Relaxed structures: P3221 SiO2(10-10) on I-42d CuBS2(101)

2 cells of SiO2(10-10) on 2 of CuBS2(101), with [1-210] along [010]; the film is strained by +2.1% and −4.4% in the plane and +1.1% along its normal. The learned potential PET-MAD placed the film on the substrate, for up to three pairs of terminations. DFT then relaxed up to 6 Å on each side of the interface, with the rest of the substrate held and the rest of the film rigid, and the same atoms of each slab alone.

The interface (20 B, 20 Cu, 60 O, 40 S and 30 Si atoms), relaxed in r2SCAN+rVV10:
170
Lattice="4.9743 0 0 0 10.2938 0 0 0 56" pbc="T T F"
S 4.327 5.088 6.881
S 1.839 10.235 6.881
Cu 2.574 3.954 7.032
Cu 0.087 9.101 7.032
Cu 0.241 1.209 7.853
Cu 2.728 6.356 7.853
S 1.191 3.138 8.402
S 3.678 8.284 8.402
B 4.929 4.648 8.647
B 2.442 9.795 8.647
S 3.47 1.075 9.219
S 0.982 6.222 9.219
B 2.497 2.661 9.779
B 0.01 7.808 9.779
S 3.721 4.126 10.09
S 1.234 9.273 10.09
Cu 4.962 0.695 10.861
Cu 2.475 5.842 10.861
S 1.515 2.265 11.405
S 4.002 7.412 11.405
Cu 0 3.853 11.949
Cu 2.487 9 11.949
S 3.731 0.42 12.723
S 1.244 5.567 12.723
B 2.487 1.881 13.038
B 0 7.027 13.038
S 3.468 3.468 13.582
S 0.981 8.615 13.582
B 2.487 5.055 14.126
B 0 10.202 14.126
S 1.244 1.368 14.441
S 3.731 6.515 14.441
Cu 0 3.083 15.215
Cu 2.487 8.229 15.215
S 1.507 4.67 15.759
S 3.994 9.817 15.759
Cu 2.487 1.11 16.304
Cu 0 6.257 16.304
S 3.731 2.824 17.078
S 1.244 7.971 17.078
B 2.487 4.284 17.393
B 0 9.431 17.393
S 0.981 0.725 17.937
S 3.468 5.872 17.937
B 0 2.312 18.481
B 2.487 7.459 18.481
S 1.244 3.772 18.795
S 3.731 8.919 18.795
Cu 2.487 0.339 19.57
Cu 0 5.486 19.57
S 3.994 1.927 20.114
S 1.507 7.073 20.114
Cu 2.487 3.514 20.659
Cu 0 8.661 20.659
S 1.244 0.081 21.433
S 3.731 5.228 21.433
B 0 1.541 21.748
B 2.487 6.688 21.748
S 0.981 3.128 22.292
S 3.468 8.275 22.292
B 4.964 4.71 22.848
B 2.495 9.857 22.841
S 1.248 6.167 23.136
S 3.752 1.014 23.21
Cu 0.065 7.927 23.804
Cu 2.488 2.73 23.963
S 4.023 4.328 24.503
S 1.479 9.524 24.461
Cu 2.485 5.905 24.982
Cu 0.045 0.849 25.157
S 3.73 7.646 25.564
S 1.331 2.577 25.899
B 2.16 8.505 25.887
B 0.138 4.07 26.145
S 1.054 5.59 26.662
S 3.544 0.615 26.931
B 4.785 7.028 27.08
B 2.51 2.209 27.383
S 1.1 8.468 27.375
S 3.999 3.664 27.655
O 3.881 6.727 28.121
O 2.079 1.92 28.692
Si 3.113 0.67 29.02
Si 3.699 5.39 28.997
O 2.31 4.86 29.633
O 2.373 9.725 29.691
O 4.329 1.049 30.014
O 4.563 5.766 30.339
O 0.575 3.244 30.696
O 0.455 8.28 30.691
Si 1.961 3.987 30.962
Si 1.915 8.895 30.987
Si 4.49 2.158 31.185
Si 4.453 7.12 31.245
O 2.946 7.686 31.263
O 3.071 2.889 31.377
O 1.833 4.976 32.222
O 1.864 9.896 32.259
O 0.012 1.478 32.561
O 4.89 6.722 32.747
Si 0.875 0.33 33.309
Si 0.83 5.528 33.34
O 4.823 4.373 33.897
O 4.801 9.553 33.904
O 1.751 0.951 34.519
O 1.751 6.098 34.519
O 2.77 3.271 35.087
O 2.77 8.418 35.087
Si 4.265 3.828 35.307
Si 4.265 8.975 35.307
Si 1.778 2.119 35.633
Si 1.778 7.266 35.633
O 0.284 2.678 35.853
O 0.284 7.824 35.853
O 4.238 4.999 36.417
O 4.238 10.146 36.417
O 2.335 1.566 37.038
O 2.335 6.713 37.038
Si 3.297 0.4 37.603
Si 3.297 5.547 37.603
O 2.336 4.381 38.169
O 2.336 9.528 38.169
O 4.238 0.951 38.787
O 4.238 6.098 38.787
O 0.283 3.271 39.354
O 0.283 8.418 39.354
Si 1.778 3.828 39.575
Si 1.778 8.975 39.575
Si 4.266 2.119 39.901
Si 4.266 7.266 39.901
O 2.771 2.678 40.121
O 2.771 7.824 40.121
O 1.751 4.999 40.685
O 1.751 10.146 40.685
O 4.822 1.566 41.306
O 4.822 6.713 41.306
Si 0.81 0.4 41.871
Si 0.81 5.547 41.871
O 4.823 4.381 42.437
O 4.823 9.528 42.437
O 1.751 0.951 43.055
O 1.751 6.098 43.055
O 2.77 3.271 43.622
O 2.77 8.418 43.622
Si 4.265 3.828 43.843
Si 4.265 8.975 43.843
Si 1.774 2.11 44.17
Si 1.774 7.257 44.17
O 0.288 2.693 44.412
O 0.288 7.84 44.412
O 4.277 5.053 44.907
O 4.277 10.199 44.907
O 2.269 1.475 45.565
O 2.269 6.622 45.565
Si 3.359 0.432 46.124
Si 3.359 5.579 46.124
O 2.757 4.286 46.854
O 2.757 9.433 46.854
O 4.295 1.243 47.188
O 4.295 6.39 47.188
Si 4.561 2.388 48.223
O 1.018 2.97 48.174
Si 4.561 7.535 48.223
O 1.018 8.117 48.174
Si 2.189 4.117 48.422
Si 2.189 9.264 48.422
O 3.439 3.131 49.031
O 3.439 8.277 49.031
O 1.773 0.268 49.126
O 1.773 5.415 49.126

The strained slab of P3221 SiO2(10-10) alone (60 O and 30 Si atoms), relaxed in r2SCAN+rVV10:
90
Lattice="4.9743 0 0 0 10.2938 0 0 0 34.56" pbc="T T F"
O 3.508 6.276 6.607
O 3.188 1.378 6.743
Si 3.375 5.612 7.949
Si 3.257 0.554 7.999
O 2.291 4.545 8.471
O 2.29 9.661 8.484
O 4.252 0.838 9.254
O 4.26 5.98 9.263
O 0.378 3.217 9.619
O 0.36 8.364 9.642
Si 1.818 3.89 9.869
Si 1.807 9.02 9.887
Si 4.336 2.129 10.232
Si 4.323 7.265 10.245
O 2.86 2.759 10.364
O 2.843 7.885 10.38
O 1.727 5.011 11.029
O 1.73 10.156 11.032
O 4.86 1.64 11.677
O 4.849 6.78 11.69
Si 0.811 0.431 12.226
Si 0.811 5.575 12.227
O 4.819 4.413 12.789
O 4.815 9.566 12.789
O 1.76 0.972 13.408
O 1.76 6.119 13.408
O 2.78 3.293 13.976
O 2.78 8.439 13.976
Si 4.274 3.85 14.196
Si 4.274 8.997 14.196
Si 1.788 2.141 14.522
Si 1.788 7.288 14.522
O 0.293 2.699 14.742
O 0.293 7.846 14.742
O 4.247 5.021 15.306
O 4.247 10.168 15.306
O 2.344 1.588 15.928
O 2.344 6.735 15.928
Si 3.307 0.422 16.492
Si 3.307 5.569 16.492
O 2.345 4.403 17.059
O 2.345 9.55 17.059
O 4.247 0.972 17.676
O 4.247 6.119 17.676
O 0.293 3.293 18.244
O 0.293 8.439 18.244
Si 1.787 3.85 18.464
Si 1.787 8.997 18.464
Si 4.275 2.141 18.79
Si 4.275 7.288 18.79
O 2.78 2.699 19.01
O 2.78 7.846 19.01
O 1.76 5.021 19.574
O 1.76 10.168 19.574
O 4.832 1.588 20.195
O 4.832 6.735 20.195
Si 0.82 0.422 20.76
Si 0.82 5.569 20.76
O 4.832 4.403 21.327
O 4.832 9.55 21.327
O 1.76 0.972 21.944
O 1.76 6.119 21.944
O 2.78 3.293 22.512
O 2.78 8.439 22.512
Si 4.274 3.85 22.732
Si 4.274 8.997 22.732
Si 1.783 2.131 23.059
Si 1.783 7.278 23.059
O 0.298 2.715 23.301
O 0.298 7.862 23.301
O 4.287 5.074 23.796
O 4.287 10.221 23.796
O 2.278 1.497 24.454
O 2.278 6.644 24.454
Si 3.369 0.454 25.013
Si 3.369 5.601 25.013
O 2.766 4.308 25.743
O 2.766 9.455 25.743
O 4.304 1.265 26.077
O 4.304 6.412 26.077
Si 4.57 2.41 27.112
O 1.027 2.991 27.063
Si 4.57 7.557 27.112
O 1.027 8.138 27.063
Si 2.198 4.139 27.311
Si 2.198 9.286 27.311
O 3.448 3.152 27.92
O 3.448 8.299 27.92
O 1.782 0.289 28.015
O 1.782 5.436 28.015

The interface (20 B, 20 Cu, 60 O, 40 S and 30 Si atoms), relaxed in r2SCAN+rVV10:
170
Lattice="4.9743 0 0 0 10.2938 0 0 0 56" pbc="T T F"
S 1.211 3.147 6.923
S 3.699 8.294 6.923
S 3.466 1.064 7.552
S 0.979 6.211 7.552
B 0.268 4.503 7.74
B 2.755 9.65 7.74
B 2.464 2.561 8.228
B 4.951 7.708 8.228
S 3.653 4.152 8.57
S 1.166 9.299 8.57
Cu 4.912 0.728 9.298
Cu 2.424 5.875 9.298
S 1.515 2.241 9.886
S 4.003 7.388 9.886
Cu 0.007 3.855 10.38
Cu 2.494 9.002 10.38
S 3.728 0.425 11.193
S 1.241 5.572 11.193
B 2.484 1.873 11.512
B 4.971 7.02 11.512
S 3.468 3.468 12.047
S 0.981 8.615 12.047
B 2.487 5.055 12.592
B 0 10.202 12.592
S 1.244 1.368 12.906
S 3.731 6.515 12.906
Cu 0 3.083 13.68
Cu 2.487 8.229 13.68
S 1.507 4.67 14.225
S 3.994 9.817 14.225
Cu 2.487 1.11 14.769
Cu 0 6.257 14.769
S 3.731 2.824 15.544
S 1.244 7.971 15.544
B 2.487 4.284 15.858
B 0 9.431 15.858
S 0.981 0.725 16.402
S 3.468 5.872 16.402
B 0 2.312 16.947
B 2.487 7.459 16.947
S 1.244 3.772 17.261
S 3.731 8.919 17.261
Cu 2.487 0.339 18.035
Cu 0 5.486 18.035
S 3.994 1.927 18.58
S 1.507 7.073 18.58
Cu 2.487 3.514 19.124
Cu 0 8.661 19.124
S 1.244 0.081 19.899
S 3.731 5.228 19.899
B 0 1.541 20.213
B 2.487 6.688 20.213
S 0.981 3.128 20.757
S 3.468 8.275 20.757
B 0 4.716 21.301
B 2.487 9.863 21.301
S 3.731 1.029 21.616
S 1.244 6.176 21.616
Cu 2.487 2.743 22.39
Cu 0 7.89 22.39
S 3.993 4.319 22.94
S 1.483 9.498 22.914
Cu 4.953 0.782 23.512
Cu 2.446 5.889 23.506
S 3.68 7.64 24.181
S 1.293 2.467 24.277
B 2.455 9.117 24.536
B 0.021 3.92 24.56
S 0.904 5.545 25.137
S 3.491 0.332 25.174
B 4.854 7.143 25.629
B 2.6 1.969 25.651
S 1.142 8.634 25.922
S 3.878 3.369 26.008
Cu 2.541 5.059 26.471
S 3.625 6.887 27.115
Cu 0.606 10.252 27.268
S 1.833 1.808 27.454
Cu 2.803 8.954 27.459
Cu 0.88 3.646 27.864
O 3.998 10.185 28.398
O 0.341 5.059 28.872
Si 3.347 1.2 29.025
Si 4.254 6.178 29.054
O 4.432 2.29 29.57
O 4.781 7.564 29.682
O 2.922 5.74 29.903
O 2.412 0.816 30.29
O 1.578 3.525 30.679
Si 0.091 2.942 30.946
O 1.756 8.664 30.92
Si 2.609 4.702 31.114
Si 0.207 8.236 31.071
O 4.221 9.493 31.399
Si 2.667 9.913 31.365
O 4.034 4.042 31.518
O 0.231 1.816 32.099
O 0.068 7.181 32.279
O 1.996 5.406 32.431
O 2.18 0.137 32.805
Si 1.181 1.311 33.297
Si 1.134 6.485 33.266
O 2.126 2.496 33.852
O 2.175 7.566 33.864
O 0.257 0.73 34.475
O 0.257 5.877 34.475
O 4.212 3.557 35.043
O 4.212 8.704 35.043
Si 2.717 2.999 35.263
Si 2.717 8.146 35.263
Si 0.23 4.708 35.589
Si 0.23 9.855 35.589
O 1.724 4.15 35.809
O 1.724 9.297 35.809
O 2.744 1.828 36.373
O 2.744 6.975 36.373
O 4.647 0.114 36.994
O 4.647 5.261 36.994
Si 3.685 1.28 37.559
Si 3.685 6.427 37.559
O 4.646 2.446 38.126
O 4.646 7.593 38.126
O 2.744 0.73 38.743
O 2.744 5.877 38.743
O 1.725 3.557 39.311
O 1.725 8.704 39.311
Si 0.23 2.999 39.531
Si 0.23 8.146 39.531
Si 2.717 4.708 39.857
Si 2.717 9.855 39.857
O 4.212 4.15 40.077
O 4.212 9.297 40.077
O 0.257 1.828 40.641
O 0.257 6.975 40.641
O 2.16 0.114 41.262
O 2.16 5.261 41.262
Si 1.198 1.28 41.827
Si 1.198 6.427 41.827
O 2.159 2.446 42.394
O 2.159 7.593 42.394
O 0.257 0.73 43.011
O 0.257 5.877 43.011
O 4.212 3.557 43.578
O 4.212 8.704 43.578
Si 2.717 2.999 43.799
Si 2.717 8.146 43.799
Si 0.234 4.718 44.126
Si 0.234 9.865 44.126
O 1.72 4.134 44.368
O 1.72 9.281 44.368
O 2.705 1.775 44.863
O 2.705 6.922 44.863
O 4.714 0.205 45.521
O 4.714 5.352 45.521
Si 3.623 1.248 46.08
Si 3.623 6.395 46.08
O 4.225 2.541 46.81
O 4.225 7.688 46.81
O 2.688 0.437 47.144
O 2.688 5.584 47.144
O 0.991 3.858 48.13
O 0.991 9.005 48.13
Si 2.421 4.439 48.179
Si 2.421 9.586 48.179
Si 4.794 2.71 48.378
Si 4.794 7.857 48.378
O 3.544 3.697 48.987
O 3.544 8.844 48.987
O 0.235 1.413 49.082
O 0.235 6.56 49.082

The interface (20 B, 20 Cu, 60 O, 40 S and 30 Si atoms), relaxed in r2SCAN+rVV10:
170
Lattice="4.9743 0 0 0 10.2938 0 0 0 57.6" pbc="T T F"
S 4.327 5.088 6.958
S 1.839 10.235 6.958
Cu 2.574 3.954 7.109
Cu 0.087 9.101 7.109
Cu 0.241 1.209 7.93
Cu 2.728 6.356 7.93
S 1.191 3.138 8.479
S 3.678 8.284 8.479
B 4.929 4.648 8.725
B 2.442 9.795 8.725
S 3.47 1.075 9.296
S 0.982 6.222 9.296
B 2.497 2.661 9.857
B 0.01 7.808 9.857
S 3.721 4.126 10.167
S 1.234 9.273 10.167
Cu 4.962 0.695 10.939
Cu 2.475 5.842 10.939
S 1.515 2.265 11.483
S 4.002 7.412 11.483
Cu 0 3.853 12.027
Cu 2.487 9 12.027
S 3.731 0.42 12.801
S 1.244 5.567 12.801
B 2.487 1.881 13.115
B 0 7.027 13.115
S 3.468 3.468 13.66
S 0.981 8.615 13.66
B 2.487 5.055 14.204
B 0 10.202 14.204
S 1.244 1.368 14.518
S 3.731 6.515 14.518
Cu 0 3.083 15.293
Cu 2.487 8.229 15.293
S 1.507 4.67 15.837
S 3.994 9.817 15.837
Cu 2.487 1.11 16.382
Cu 0 6.257 16.382
S 3.731 2.824 17.156
S 1.244 7.971 17.156
B 2.487 4.284 17.47
B 0 9.431 17.47
S 0.981 0.725 18.015
S 3.468 5.872 18.015
B 0 2.312 18.559
B 2.487 7.459 18.559
S 1.244 3.772 18.873
S 3.731 8.919 18.873
Cu 2.487 0.339 19.648
Cu 0 5.486 19.648
S 3.994 1.927 20.192
S 1.507 7.073 20.192
Cu 2.487 3.514 20.737
Cu 0 8.661 20.737
S 1.244 0.081 21.511
S 3.731 5.228 21.511
B 0 1.541 21.825
B 2.487 6.688 21.825
S 0.981 3.128 22.37
S 3.468 8.275 22.37
B 4.968 4.734 22.903
B 2.477 9.844 22.938
S 3.711 1.032 23.206
S 1.241 6.184 23.237
Cu 2.489 2.762 24.009
Cu 4.948 7.873 24.066
S 3.966 4.402 24.498
S 1.546 9.412 24.623
Cu 0.051 0.676 24.948
Cu 2.412 5.993 25.185
S 1.119 2.437 25.748
S 3.743 7.685 25.978
B 4.95 3.991 26.122
B 2.573 9.236 26.366
B 2.725 2.117 26.508
S 3.593 0.503 26.631
S 0.893 5.486 26.843
S 3.591 3.485 27.33
B 4.467 6.658 27.359
S 1.48 8.924 27.91
O 4.007 6.672 28.614
O 0.721 2.452 29.299
O 3.648 0.364 29.454
O 2.256 5.033 29.547
Si 2.322 9.753 29.736
Si 3.685 5.712 29.907
Si 1.226 3.856 30.022
Si 4.876 1.245 30.092
O 4.787 4.586 30.141
O 1.107 0.252 30.446
O 2.531 8.625 30.876
O 1.981 3.361 31.35
O 3.799 6.54 31.289
O 4.174 1.78 31.444
Si 3.227 7.825 32.09
Si 3.192 2.789 32.221
O 4.325 8.824 32.746
O 4.198 3.905 32.781
O 2.336 7.248 33.329
O 2.399 2.119 33.436
O 1.347 4.92 33.946
O 1.331 10.085 33.916
Si 4.818 9.492 34.139
Si 4.824 4.374 34.172
Si 2.338 0.927 34.483
Si 2.338 6.074 34.483
O 3.833 0.369 34.703
O 3.833 5.516 34.703
O 4.853 3.195 35.268
O 4.853 8.341 35.268
O 1.781 1.481 35.889
O 1.781 6.628 35.889
Si 0.819 2.647 36.453
Si 0.819 7.794 36.453
O 1.78 3.813 37.02
O 1.78 8.96 37.02
O 4.852 2.096 37.637
O 4.852 7.243 37.637
O 3.833 4.923 38.205
O 3.833 10.07 38.205
Si 2.338 4.366 38.425
Si 2.338 9.512 38.425
Si 4.825 0.927 38.751
Si 4.825 6.074 38.751
O 1.345 0.369 38.971
O 1.345 5.516 38.971
O 2.365 3.195 39.535
O 2.365 8.341 39.535
O 4.268 1.481 40.157
O 4.268 6.628 40.157
Si 3.306 2.647 40.721
Si 3.306 7.794 40.721
O 4.268 3.813 41.288
O 4.268 8.96 41.288
O 2.365 2.096 41.905
O 2.365 7.243 41.905
O 1.346 4.923 42.473
O 1.346 10.07 42.473
Si 4.825 4.366 42.693
Si 4.825 9.512 42.693
Si 2.338 0.927 43.019
Si 2.338 6.074 43.019
O 3.833 0.369 43.239
O 3.833 5.516 43.239
O 4.853 3.195 43.803
O 4.853 8.341 43.803
O 1.8 1.496 44.427
O 1.8 6.643 44.427
Si 0.827 2.655 44.983
Si 0.827 7.802 44.983
O 1.758 3.858 45.541
O 1.758 9.005 45.541
O 4.881 2.089 46.178
O 4.881 7.236 46.178
O 3.773 4.965 46.843
O 3.773 10.112 46.843
Si 2.29 4.353 46.976
Si 2.29 9.5 46.976
Si 4.809 0.961 47.325
Si 4.809 6.107 47.325
O 1.283 0.306 47.592
O 1.283 5.453 47.592
O 2.351 3.081 47.979
O 2.351 8.228 47.979
O 4.33 1.603 48.736
O 4.33 6.75 48.736
Si 3.25 2.67 49.263
Si 3.25 7.817 49.263
O 3.14 3.27 50.637
O 3.14 8.417 50.637

The strained slab of P3221 SiO2(10-10) alone (60 O and 30 Si atoms), relaxed in r2SCAN+rVV10:
90
Lattice="4.9743 0 0 0 10.2938 0 0 0 34.56" pbc="T T F"
O 3.037 2.677 6.595
O 3.799 5.286 6.642
O 0.486 7.841 6.646
O 2.213 0.068 6.658
O 1.279 5.306 7.043
O 4.747 0.08 7.159
Si 3.381 1.082 7.216
Si 2.614 4.28 7.173
Si 4.955 6.33 7.229
Si 1.069 9.308 7.259
O 1.985 8.678 8.517
O 4.124 6.85 8.583
O 2.383 3.903 8.731
O 3.437 1.448 8.795
Si 3.149 7.913 9.393
Si 3.128 2.798 9.635
O 4.432 3.611 10.126
O 4.196 8.973 10.057
O 2.377 7.188 10.623
O 2.267 2.252 10.871
O 1.312 10.094 11.228
O 1.322 4.944 11.284
Si 4.823 4.357 11.5
Si 4.792 9.505 11.463
Si 2.32 0.932 11.812
Si 2.32 6.079 11.812
O 3.815 0.374 12.033
O 3.815 5.521 12.033
O 4.835 3.199 12.597
O 4.835 8.346 12.597
O 1.764 1.485 13.218
O 1.764 6.632 13.218
Si 0.801 2.652 13.783
Si 0.801 7.798 13.783
O 1.763 3.817 14.349
O 1.763 8.964 14.349
O 4.835 2.101 14.967
O 4.835 7.248 14.967
O 3.815 4.928 15.534
O 3.815 10.075 15.534
Si 2.321 4.37 15.755
Si 2.321 9.517 15.755
Si 4.807 0.932 16.08
Si 4.807 6.079 16.08
O 1.328 0.374 16.301
O 1.328 5.521 16.301
O 2.348 3.199 16.865
O 2.348 8.346 16.865
O 4.251 1.485 17.486
O 4.251 6.632 17.486
Si 3.288 2.652 18.051
Si 3.288 7.798 18.051
O 4.25 3.817 18.617
O 4.25 8.964 18.617
O 2.348 2.101 19.235
O 2.348 7.248 19.235
O 1.328 4.928 19.802
O 1.328 10.075 19.802
Si 4.808 4.37 20.022
Si 4.808 9.517 20.022
Si 2.32 0.932 20.348
Si 2.32 6.079 20.348
O 3.815 0.374 20.569
O 3.815 5.521 20.569
O 4.835 3.199 21.133
O 4.835 8.346 21.133
O 1.783 1.501 21.757
O 1.783 6.648 21.757
Si 0.81 2.659 22.312
Si 0.81 7.806 22.312
O 1.74 3.863 22.87
O 1.74 9.01 22.87
O 4.863 2.094 23.508
O 4.863 7.241 23.508
O 3.755 4.97 24.173
O 3.755 10.117 24.173
Si 2.272 4.358 24.305
Si 2.272 9.505 24.305
Si 4.791 0.965 24.654
Si 4.791 6.112 24.654
O 1.265 0.31 24.921
O 1.265 5.457 24.921
O 2.333 3.086 25.309
O 2.333 8.232 25.309
O 4.312 1.608 26.065
O 4.312 6.755 26.065
Si 3.233 2.675 26.593
Si 3.233 7.822 26.593
O 3.122 3.275 27.967
O 3.122 8.422 27.967
